Relaxed structures: Fm-3m NaBr(100) on P-3m1 CaMg2Sb2(10-11)

9 cells of NaBr(100) on 4 of CaMg2Sb2(10-11), with [01-3] along [1-210]; the film is strained by +3.9% and −2.0% in the plane and −0.2% along its normal. The learned potential PET-MAD placed the film on the substrate, for up to three pairs of terminations. DFT then relaxed up to 6 Å on each side of the interface, with the rest of the substrate held and the rest of the film rigid, and the same atoms of each slab alone.

The interface (63 Br, 28 Ca, 56 Mg, 63 Na and 56 Sb atoms), relaxed in r2SCAN+rVV10:
266
Lattice="9.3036 0 0 -4.6518 17.0939 0 0 0 57.6" pbc="T T F"
Mg -0.001 2.035 7.161
Mg 4.651 2.035 7.161
Mg -2.327 10.582 7.161
Mg 2.325 10.582 7.161
Sb 2.325 3.494 7.526
Sb 6.976 3.494 7.526
Sb -0.001 12.041 7.526
Sb 4.65 12.041 7.526
Ca -0.001 5.756 8.002
Ca 4.65 5.756 8.002
Ca -2.327 14.303 8.002
Ca 2.325 14.303 8.002
Sb 2.325 7.971 8.096
Sb 6.976 7.971 8.096
Sb -0.001 16.518 8.096
Sb 4.65 16.518 8.096
Mg 2.325 0.816 8.968
Mg 6.977 0.816 8.968
Mg -0.001 9.363 8.968
Mg 4.651 9.363 8.968
Mg 2.328 3.855 10.365
Mg 6.98 3.855 10.365
Mg 0.002 12.402 10.365
Mg 4.654 12.402 10.365
Sb 0 5.334 11.14
Sb 4.651 5.334 11.14
Sb -2.326 13.881 11.14
Sb 2.325 13.881 11.14
Ca 2.326 7.624 11.405
Ca 6.978 7.624 11.405
Ca 0 16.171 11.405
Ca 4.652 16.171 11.405
Sb 2.326 1.319 11.753
Sb 6.978 1.319 11.753
Sb 0 9.866 11.753
Sb 4.652 9.866 11.753
Mg 0 2.77 12.5
Mg 4.652 2.77 12.5
Mg -2.326 11.317 12.5
Mg 2.326 11.317 12.5
Mg 0 5.781 13.936
Mg 4.652 5.781 13.936
Mg -2.326 14.328 13.936
Mg 2.326 14.328 13.936
Sb 2.326 7.232 14.684
Sb 6.978 7.232 14.684
Sb 0 15.779 14.684
Sb 4.652 15.779 14.684
Ca 2.326 0.952 14.995
Ca 6.978 0.952 14.995
Ca 0 9.498 14.995
Ca 4.652 9.498 14.995
Sb 0 3.218 15.306
Sb 4.652 3.218 15.306
Sb -2.326 11.765 15.306
Sb 2.326 11.765 15.306
Mg 2.326 4.669 16.053
Mg 6.978 4.669 16.053
Mg 0 13.216 16.053
Mg 4.652 13.216 16.053
Mg 2.326 7.68 17.489
Mg 6.978 7.68 17.489
Mg 0 16.227 17.489
Mg 4.652 16.227 17.489
Sb 2.326 0.584 18.236
Sb 6.978 0.584 18.236
Sb 0 9.131 18.236
Sb 4.652 9.131 18.236
Ca 0 2.85 18.548
Ca 4.652 2.85 18.548
Ca -2.326 11.397 18.548
Ca 2.326 11.397 18.548
Sb 2.326 5.117 18.859
Sb 6.978 5.117 18.859
Sb 0 13.664 18.859
Sb 4.652 13.664 18.859
Mg 0 6.568 19.606
Mg 4.652 6.568 19.606
Mg -2.326 15.115 19.606
Mg 2.326 15.115 19.606
Mg 2.326 1.032 21.042
Mg 6.978 1.032 21.042
Mg 0 9.579 21.042
Mg 4.652 9.579 21.042
Sb 0 2.482 21.79
Sb 4.652 2.482 21.79
Sb -2.326 11.029 21.79
Sb 2.326 11.029 21.79
Ca 2.326 4.749 22.101
Ca 6.978 4.749 22.101
Ca 0 13.296 22.101
Ca 4.652 13.296 22.101
Sb 0 7.016 22.412
Sb 4.652 7.016 22.412
Sb -2.326 15.563 22.412
Sb 2.326 15.563 22.412
Mg 2.326 8.467 23.159
Mg 6.978 8.467 23.159
Mg 0 17.014 23.159
Mg 4.652 17.014 23.159
Mg 0 2.93 24.595
Mg 4.652 2.93 24.595
Mg -2.326 11.477 24.595
Mg 2.326 11.477 24.595
Sb 2.329 4.388 25.321
Sb 6.985 4.391 25.349
Sb -0.01 12.94 25.328
Sb 4.642 12.925 25.317
Ca 0.012 6.635 25.693
Ca 4.66 6.616 25.72
Ca -2.352 15.168 25.695
Ca 2.315 15.187 25.656
Sb -0.005 0.357 25.941
Sb 4.669 0.373 25.934
Sb -2.324 8.924 25.952
Sb 2.311 8.902 25.959
Mg 2.321 1.813 26.642
Mg 7.008 1.849 26.733
Mg 0.012 10.413 26.745
Mg 4.62 10.373 26.699
Mg 2.393 4.869 28.125
Mg 4.591 13.42 28.109
Mg 7.04 4.857 28.191
Mg -0.07 13.423 28.152
Sb 2.276 14.928 28.917
Sb 0.065 6.325 29.014
Ca 6.984 8.481 29.023
Sb -2.424 14.786 29.046
Ca -0.079 17.017 29.012
Sb 4.691 6.194 29.111
Ca 4.647 17.081 29.136
Ca 2.378 8.482 29.152
Sb 2.37 2.161 29.425
Sb 7.129 2.249 29.547
Sb 4.534 10.741 29.506
Sb -0.017 10.836 29.567
Mg 4.728 3.503 30.07
Mg 0.198 3.758 30.13
Mg -2.465 12.153 30.107
Mg 2.288 12.401 30.078
Na 0.405 7.047 32.522
Na -3.916 14.772 32.457
Na 1.631 16.293 32.527
Br 8.909 0.284 32.563
Na 2.284 1.374 32.627
Br 3.267 8.047 32.625
Br 1.079 4.178 32.675
Na 4.193 5.471 32.744
Br 2.339 13.399 32.67
Br -1.15 15.753 32.75
Br 4.833 2.691 32.754
Na 7.606 3.266 32.828
Br 6.964 6.239 32.786
Br -3.216 12.063 32.761
Na 6.2 9.066 32.894
Na 2.501 10.621 32.941
Na -0.475 12.776 32.889
Br -0.234 9.796 33.103
Br 4.961 14.707 35.61
Br 1.361 16.611 35.595
Na 8.798 0.426 35.656
Br 2.268 1.409 35.651
Na 5.06 2.357 35.724
Br 7.885 3.25 35.691
Na 1.415 4.23 35.708
Br 4.245 5.213 35.693
Na 7.119 6.16 35.69
Br 0.654 7.028 35.705
Na 3.44 8.015 35.705
Br 2.844 10.897 35.74
Na 5.73 11.9 35.73
Na 2.145 13.754 35.736
Na -1.491 15.681 35.674
Br 6.276 9.009 35.754
Na -0.098 9.889 35.845
Br -0.696 12.839 35.758
Br 8.737 0.449 38.646
Na 2.276 1.399 38.646
Br 5.119 2.348 38.646
Na 7.961 3.298 38.646
Br 1.501 4.248 38.646
Na 4.343 5.197 38.646
Br 7.186 6.147 38.646
Na 0.725 7.097 38.646
Br 3.568 8.046 38.646
Na 6.411 8.996 38.646
Br -0.05 9.946 38.646
Na 2.793 10.895 38.646
Br 5.636 11.845 38.646
Na -0.825 12.795 38.646
Br 2.017 13.744 38.646
Na 4.86 14.694 38.646
Br -1.601 15.644 38.646
Na 1.242 16.593 38.646
Na 8.737 0.449 41.586
Br 2.276 1.399 41.586
Na 5.119 2.348 41.586
Br 7.961 3.298 41.586
Na 1.501 4.248 41.586
Br 4.343 5.197 41.586
Na 7.186 6.147 41.586
Br 0.725 7.097 41.586
Na 3.568 8.046 41.586
Br 6.411 8.996 41.586
Na -0.05 9.946 41.586
Br 2.793 10.895 41.586
Na 5.636 11.845 41.586
Br -0.825 12.795 41.586
Na 2.017 13.744 41.586
Br 4.86 14.694 41.586
Na -1.601 15.644 41.586
Br 1.242 16.593 41.586
Br 8.737 0.449 44.526
Na 2.276 1.399 44.526
Br 5.119 2.348 44.526
Na 7.961 3.298 44.526
Br 1.501 4.248 44.526
Na 4.343 5.197 44.526
Br 7.186 6.147 44.526
Na 0.725 7.097 44.526
Br 3.568 8.046 44.526
Na 6.411 8.996 44.526
Br -0.05 9.946 44.526
Na 2.793 10.895 44.526
Br 5.636 11.845 44.526
Na -0.825 12.795 44.526
Br 2.017 13.744 44.526
Na 4.86 14.694 44.526
Br -1.601 15.644 44.526
Na 1.242 16.593 44.526
Br 2.274 1.398 47.449
Br 7.96 3.298 47.449
Br 4.342 5.197 47.449
Br 0.724 7.096 47.449
Br 6.409 8.996 47.449
Br 2.791 10.895 47.449
Br -0.827 12.794 47.449
Br 4.859 14.694 47.449
Br 1.24 16.593 47.449
Na 8.747 0.455 47.487
Na 5.129 2.355 47.487
Na 1.511 4.254 47.487
Na 7.196 6.153 47.487
Na 3.578 8.053 47.487
Na -0.04 9.952 47.487
Na 5.646 11.851 47.487
Na 2.028 13.751 47.487
Na -1.59 15.65 47.487
Na 2.278 1.4 50.338
Na 7.963 3.3 50.338
Na 4.345 5.199 50.338
Na 0.727 7.098 50.338
Na 6.413 8.998 50.338
Na 2.795 10.897 50.338
Na -0.823 12.796 50.338
Na 4.862 14.696 50.338
Na 1.244 16.595 50.338
Br 8.737 0.449 50.465
Br 5.119 2.348 50.465
Br 1.501 4.247 50.465
Br 7.186 6.147 50.465
Br 3.568 8.046 50.465
Br -0.05 9.945 50.465
Br 5.636 11.845 50.465
Br 2.018 13.744 50.465
Br -1.6 15.643 50.465

The strained slab of Fm-3m NaBr(100) alone (63 Br and 63 Na atoms), relaxed in r2SCAN+rVV10:
126
Lattice="9.3036 0 0 -4.6518 17.0939 0 0 0 32" pbc="T T F"
Br 8.732 0.451 7.128
Br 5.111 2.35 7.124
Br 1.496 4.249 7.127
Br 7.178 6.147 7.127
Br 3.561 8.047 7.125
Br -0.055 9.946 7.126
Br 5.631 11.847 7.127
Br 2.011 13.744 7.125
Br -1.607 15.646 7.123
Na 2.264 1.401 7.256
Na 7.957 3.302 7.254
Na 4.338 5.197 7.255
Na 0.72 7.099 7.254
Na 6.41 8.996 7.254
Na 2.792 10.901 7.258
Na -0.828 12.796 7.254
Na 4.856 14.697 7.255
Na 1.237 16.597 7.257
Na 8.729 0.45 10.093
Br 2.269 1.4 10.137
Na 5.112 2.351 10.09
Br 7.955 3.3 10.133
Na 1.495 4.249 10.093
Br 4.335 5.199 10.138
Na 7.175 6.147 10.095
Br 0.716 7.098 10.136
Na 3.56 8.05 10.09
Br 6.403 8.997 10.135
Na -0.059 9.945 10.093
Br 2.787 10.898 10.136
Na 5.63 11.847 10.094
Br -0.832 12.796 10.134
Na 2.01 13.746 10.093
Br 4.852 14.696 10.135
Na -1.606 15.646 10.093
Br 1.235 16.596 10.133
Br 8.729 0.452 13.058
Na 2.268 1.401 13.058
Br 5.111 2.351 13.058
Na 7.954 3.301 13.058
Br 1.493 4.25 13.058
Na 4.336 5.2 13.058
Br 7.179 6.15 13.058
Na 0.718 7.099 13.058
Br 3.561 8.049 13.058
Na 6.403 8.999 13.058
Br -0.057 9.948 13.058
Na 2.785 10.898 13.058
Br 5.628 11.848 13.058
Na -0.833 12.797 13.058
Br 2.01 13.747 13.058
Na 4.853 14.697 13.058
Br -1.608 15.646 13.058
Na 1.235 16.596 13.058
Na 8.729 0.452 15.998
Br 2.268 1.401 15.998
Na 5.111 2.351 15.998
Br 7.954 3.301 15.998
Na 1.493 4.25 15.998
Br 4.336 5.2 15.998
Na 7.179 6.15 15.998
Br 0.718 7.099 15.998
Na 3.561 8.049 15.998
Br 6.403 8.999 15.998
Na -0.057 9.948 15.998
Br 2.785 10.898 15.998
Na 5.628 11.848 15.998
Br -0.833 12.797 15.998
Na 2.01 13.747 15.998
Br 4.853 14.697 15.998
Na -1.608 15.646 15.998
Br 1.235 16.596 15.998
Br 8.729 0.452 18.938
Na 2.268 1.401 18.938
Br 5.111 2.351 18.938
Na 7.954 3.301 18.938
Br 1.493 4.25 18.938
Na 4.336 5.2 18.938
Br 7.179 6.15 18.938
Na 0.718 7.099 18.938
Br 3.561 8.049 18.938
Na 6.403 8.999 18.938
Br -0.057 9.948 18.938
Na 2.785 10.898 18.938
Br 5.628 11.848 18.938
Na -0.833 12.797 18.938
Br 2.01 13.747 18.938
Na 4.853 14.697 18.938
Br -1.608 15.646 18.938
Na 1.235 16.596 18.938
Na 8.739 0.458 21.899
Br 2.267 1.401 21.861
Na 5.121 2.357 21.899
Br 7.952 3.301 21.861
Na 1.503 4.257 21.899
Br 4.334 5.2 21.861
Na 7.189 6.156 21.899
Br 0.716 7.099 21.861
Na 3.571 8.055 21.899
Br 6.402 8.998 21.861
Na -0.047 9.955 21.899
Br 2.784 10.898 21.861
Na 5.638 11.854 21.899
Br -0.834 12.797 21.861
Na 2.02 13.753 21.899
Br 4.851 14.697 21.861
Na -1.598 15.653 21.899
Br 1.233 16.596 21.861
Na 2.27 1.403 24.75
Na 7.956 3.302 24.75
Na 4.338 5.202 24.75
Na 0.72 7.101 24.75
Na 6.405 9 24.75
Na 2.787 10.9 24.75
Na -0.831 12.799 24.75
Na 4.855 14.698 24.75
Na 1.237 16.598 24.75
Br 8.729 0.451 24.877
Br 5.111 2.351 24.877
Br 1.493 4.25 24.877
Br 7.179 6.149 24.877
Br 3.561 8.049 24.877
Br -0.057 9.948 24.877
Br 5.628 11.847 24.877
Br 2.01 13.747 24.877
Br -1.608 15.646 24.877
